Relaxed surfaces of WO3 (P21/c)

Miller indices refer to the conventional cell with roughly a = 3.9 Å, b = 7.3 Å, c = 18.4 Å, beta = 90.1°. A slab's termination, or an adsorbate's site, needn't be the most stable one. Unless it was free, the lattice is the bulk crystal's, which may come from another functional.

A (001) slab with H2O added as an adsorbate (2 H, 49 O and 16 W atoms), relaxed in r2SCAN+U with the first 22 atoms held:
67
Lattice="-7.8629 0 0 -3.9314 -7.331 0 0 0 33.0114" pbc="T T F"
O -7.8 -6.963 6.176
O -3.868 -6.964 6.176
W -11.549 -7.127 7.851
W -7.617 -7.127 7.85
O -9.766 -7.22 8.042
O -5.834 -7.22 8.042
O -7.835 -1.504 8.722
O -3.904 -1.504 8.722
O -7.887 -5.584 8.836
O -3.955 -5.584 8.836
O -7.858 -3.617 10.317
O -3.928 -3.617 10.317
W -7.598 -1.85 10.536
W -3.667 -1.85 10.536
O -5.852 -1.782 10.619
O -1.921 -1.782 10.618
O -9.904 -5.461 10.74
O -5.972 -5.463 10.739
W -8.158 -5.485 10.781
W -4.227 -5.485 10.781
O -7.884 -7.295 10.973
O -3.951 -7.294 10.974
O -7.906 -4.933 12.518
O -4.004 -4.926 12.521
O -7.899 -2.186 12.479
O -3.93 -2.188 12.482
O -2.043 -3.57 13.742
O -5.976 -3.475 13.742
W -8.163 -3.442 13.783
W -4.23 -3.427 13.805
O -7.788 -4.892 15.156
O -3.991 -4.896 15.184
O -7.939 -2.468 15.333
O -3.933 -2.464 15.342
O -9.776 -3.966 16.724
W -7.591 -3.908 16.696
W -3.66 -3.944 16.728
O -5.858 -3.712 16.797
O -7.804 -5.205 18.012
O -4.009 -5.13 18.044
O -8.001 -2.474 17.96
O -3.747 -2.439 18.047
O -7.887 -0.079 19.358
O -3.939 -0.099 19.523
O -5.862 -1.955 19.591
W -7.602 -1.853 19.656
O -9.882 -5.578 19.782
W -3.669 -1.91 19.791
W -8.137 -5.524 19.888
O -5.978 -5.628 19.991
W -4.22 -5.562 20.039
O -1.934 -1.916 19.993
O -7.893 -3.766 20.193
O -3.992 -3.755 20.311
O -7.64 -1.622 21.564
O -3.87 -6.113 21.688
O -8.056 -5.956 21.791
O -4.158 -1.587 21.753
O -1.99 -0.275 22.485
W -4.337 -0.122 22.843
W -0.308 -0.519 22.938
O -6.093 -0.077 23.221
O -8.212 -1.575 24.279
O -7.564 -7.322 24.415
O -4.73 -6.235 24.417
H -5.673 -6.429 24.605
H -4.262 -6.328 25.255

A (001) slab with H2O added as an adsorbate (2 H, 49 O and 16 W atoms), relaxed in r2SCAN+U with the first 22 atoms held:
67
Lattice="-7.8629 0 0 -3.9314 -7.331 0 0 0 33.0114" pbc="T T F"
O -7.8 -6.963 6.176
O -3.868 -6.964 6.176
W -11.549 -7.127 7.851
W -7.617 -7.127 7.85
O -9.766 -7.22 8.042
O -5.834 -7.22 8.042
O -7.835 -1.504 8.722
O -3.904 -1.504 8.722
O -7.887 -5.584 8.836
O -3.955 -5.584 8.836
O -7.858 -3.617 10.317
O -3.928 -3.617 10.317
W -7.598 -1.85 10.536
W -3.667 -1.85 10.536
O -5.852 -1.782 10.619
O -1.921 -1.782 10.618
O -9.904 -5.461 10.74
O -5.972 -5.463 10.739
W -8.158 -5.485 10.781
W -4.227 -5.485 10.781
O -7.884 -7.295 10.973
O -3.951 -7.294 10.974
O -7.925 -4.93 12.523
O -3.995 -4.926 12.521
O -7.88 -2.186 12.479
O -3.945 -2.185 12.477
O -5.977 -3.514 13.745
O -2.044 -3.513 13.749
W -8.159 -3.435 13.791
W -4.23 -3.427 13.797
O -7.854 -4.89 15.18
O -3.925 -4.87 15.184
O -7.9 -2.461 15.333
O -3.981 -2.437 15.329
W -7.603 -3.909 16.714
W -3.666 -3.885 16.721
O -9.779 -3.814 16.757
O -5.858 -3.801 16.768
O -3.951 -5.098 18.036
O -7.867 -2.42 17.98
O -3.887 -2.377 18.013
O -7.874 -5.148 18.052
O -0.016 -0.024 19.385
O -3.949 -0.043 19.563
W -7.62 -1.808 19.693
O -5.871 -1.857 19.769
W -3.69 -1.859 19.754
O -1.942 -1.875 19.827
O -5.985 -5.561 19.926
O -9.889 -5.534 19.884
W -8.144 -5.471 19.978
W -4.229 -5.509 20.003
O -7.892 -3.703 20.23
O -3.987 -3.708 20.259
O -7.868 -1.581 21.605
O -3.953 -5.984 21.702
O -7.958 -5.873 21.831
O -3.97 -1.651 21.759
O -2.013 -0.08 22.687
W -4.236 -0.165 22.797
O -6.034 -0.11 22.841
W -0.272 -0.353 22.94
H -4.314 -5.086 23.896
O -4.059 -5.926 24.298
O -8.076 -1.246 24.393
O -3.9 -0.287 24.467
H -4.537 -6.037 25.128

A (001) slab with NH3 added as an adsorbate (3 H, 1 N, 48 O and 16 W atoms), relaxed in r2SCAN+U with the first 22 atoms held:
68
Lattice="-7.8629 0 0 -3.9314 -7.331 0 0 0 33.0114" pbc="T T F"
O -7.8 -6.963 6.176
O -3.868 -6.964 6.176
W -11.549 -7.127 7.851
W -7.617 -7.127 7.85
O -9.766 -7.22 8.042
O -5.834 -7.22 8.042
O -7.835 -1.504 8.722
O -3.904 -1.504 8.722
O -7.887 -5.584 8.836
O -3.955 -5.584 8.836
O -7.858 -3.617 10.317
O -3.928 -3.617 10.317
W -7.598 -1.85 10.536
W -3.667 -1.85 10.536
O -5.852 -1.782 10.619
O -1.921 -1.782 10.618
O -9.904 -5.461 10.74
O -5.972 -5.463 10.739
W -8.158 -5.485 10.781
W -4.227 -5.485 10.781
O -7.884 -7.295 10.973
O -3.951 -7.294 10.974
O -7.92 -4.932 12.522
O -3.992 -4.927 12.52
O -7.885 -2.187 12.48
O -3.946 -2.183 12.478
O -5.977 -3.517 13.741
O -2.044 -3.53 13.745
W -8.161 -3.434 13.793
W -4.232 -3.426 13.794
O -7.848 -4.888 15.185
O -3.937 -4.873 15.186
O -7.908 -2.457 15.331
O -3.974 -2.436 15.325
W -7.604 -3.905 16.72
W -3.669 -3.886 16.716
O -9.784 -3.82 16.76
O -5.862 -3.762 16.776
O -3.971 -5.085 18.034
O -7.899 -2.419 17.983
O -3.872 -2.361 18.014
O -7.856 -5.143 18.06
O -0.037 -0.017 19.352
O -3.969 -0.042 19.574
W -3.698 -1.854 19.75
W -7.626 -1.787 19.687
O -5.88 -1.859 19.762
O -9.891 -5.517 19.851
O -1.955 -1.873 19.869
O -5.997 -5.568 19.95
W -8.149 -5.458 19.987
W -4.239 -5.501 20.007
O -7.905 -3.694 20.242
O -4.012 -3.697 20.271
O -7.851 -1.536 21.593
O -3.919 -6.014 21.672
O -8.001 -5.886 21.844
O -3.983 -1.635 21.794
O -2.008 -0.013 22.728
W -4.25 -0.168 22.835
W -0.289 -0.378 22.994
O -6.048 -0.089 22.958
H -3.346 -5.264 23.937
N -4.008 -5.918 24.341
H -4.903 -5.444 24.43
O -8.146 -1.377 24.38
O -3.87 -0.298 24.499
H -3.692 -6.177 25.271

A (001) slab with NH3 added as an adsorbate (3 H, 1 N, 48 O and 16 W atoms), relaxed in r2SCAN+U with the first 22 atoms held:
68
Lattice="-7.8629 0 0 -3.9314 -7.331 0 0 0 33.0114" pbc="T T F"
O -7.8 -6.963 6.176
O -3.868 -6.964 6.176
W -11.549 -7.127 7.851
W -7.617 -7.127 7.85
O -9.766 -7.22 8.042
O -5.834 -7.22 8.042
O -7.835 -1.504 8.722
O -3.904 -1.504 8.722
O -7.887 -5.584 8.836
O -3.955 -5.584 8.836
O -7.858 -3.617 10.317
O -3.928 -3.617 10.317
W -7.598 -1.85 10.536
W -3.667 -1.85 10.536
O -5.852 -1.782 10.619
O -1.921 -1.782 10.618
O -9.904 -5.461 10.74
O -5.972 -5.463 10.739
W -8.158 -5.485 10.781
W -4.227 -5.485 10.781
O -7.884 -7.295 10.973
O -3.951 -7.294 10.974
O -7.924 -4.93 12.523
O -3.995 -4.925 12.521
O -7.88 -2.187 12.479
O -3.944 -2.185 12.477
O -5.977 -3.511 13.744
O -2.044 -3.514 13.75
W -8.159 -3.435 13.791
W -4.23 -3.426 13.797
O -7.85 -4.887 15.179
O -3.928 -4.869 15.184
O -7.9 -2.458 15.333
O -3.98 -2.435 15.329
W -7.602 -3.904 16.715
W -3.664 -3.883 16.719
O -9.778 -3.82 16.753
O -5.857 -3.792 16.77
O -3.953 -5.09 18.034
O -7.879 -2.43 17.98
O -3.873 -2.375 18.021
O -7.87 -5.153 18.051
O -0.015 -0.025 19.353
O -3.948 -0.048 19.575
W -7.616 -1.801 19.693
O -5.866 -1.86 19.758
W -3.69 -1.868 19.763
O -1.942 -1.879 19.846
O -5.987 -5.567 19.931
O -9.885 -5.531 19.876
W -8.141 -5.472 19.965
W -4.229 -5.518 20.002
O -7.886 -3.707 20.234
O -3.987 -3.711 20.278
O -7.85 -1.549 21.583
O -3.944 -6.034 21.675
O -7.971 -5.882 21.839
O -3.973 -1.629 21.787
W -4.246 -0.146 22.822
O -2.008 -0.075 22.75
O -6.046 -0.105 22.917
W -0.279 -0.388 22.993
H -3.934 -5.102 23.878
N -4.019 -5.975 24.389
O -8.091 -1.389 24.377
O -3.897 -0.215 24.499
H -11.06 -6.089 24.975
H -4.833 -5.921 24.994

A (001) slab (48 O and 16 W atoms), relaxed in r2SCAN+U with the first 22 atoms held:
64
Lattice="-7.8629 0 0 -3.9314 -7.331 0 0 0 33.0114" pbc="T T F"
O -7.8 -6.963 6.176
O -3.868 -6.964 6.176
W -11.549 -7.127 7.851
W -7.617 -7.127 7.85
O -9.766 -7.22 8.042
O -5.834 -7.22 8.042
O -7.835 -1.504 8.722
O -3.904 -1.504 8.722
O -7.887 -5.584 8.836
O -3.955 -5.584 8.836
O -7.858 -3.617 10.317
O -3.928 -3.617 10.317
W -7.598 -1.85 10.536
W -3.667 -1.85 10.536
O -5.852 -1.782 10.619
O -1.921 -1.782 10.618
O -9.904 -5.461 10.74
O -5.972 -5.463 10.739
W -8.158 -5.485 10.781
W -4.227 -5.485 10.781
O -7.884 -7.295 10.973
O -3.951 -7.294 10.974
O -7.925 -4.928 12.521
O -3.994 -4.927 12.521
O -7.878 -2.186 12.478
O -3.946 -2.186 12.478
O -5.977 -3.511 13.746
O -2.046 -3.511 13.747
W -8.161 -3.431 13.794
W -4.23 -3.43 13.794
O -7.855 -4.878 15.179
O -3.923 -4.878 15.179
O -7.906 -2.449 15.332
O -3.976 -2.448 15.332
W -7.6 -3.896 16.718
W -3.669 -3.896 16.717
O -9.784 -3.814 16.765
O -5.853 -3.816 16.764
O -7.883 -5.14 18.034
O -3.951 -5.14 18.034
O -7.834 -2.398 17.99
O -3.904 -2.398 17.99
O -7.878 -0.031 19.539
O -3.947 -0.031 19.54
W -7.603 -1.842 19.731
W -3.671 -1.842 19.731
O -5.857 -1.863 19.773
O -1.926 -1.864 19.771
O -9.908 -5.542 19.893
O -5.977 -5.544 19.893
W -8.163 -5.476 19.977
W -4.231 -5.476 19.976
O -7.901 -3.708 20.194
O -3.972 -3.708 20.193
O -7.876 -1.743 21.676
O -3.942 -1.744 21.676
O -7.926 -5.82 21.791
O -3.994 -5.821 21.791
O -5.995 -0.107 22.468
O -2.064 -0.105 22.468
W -4.212 -0.199 22.66
W -0.281 -0.199 22.66
O -7.962 -0.363 24.334
O -4.03 -0.363 24.334
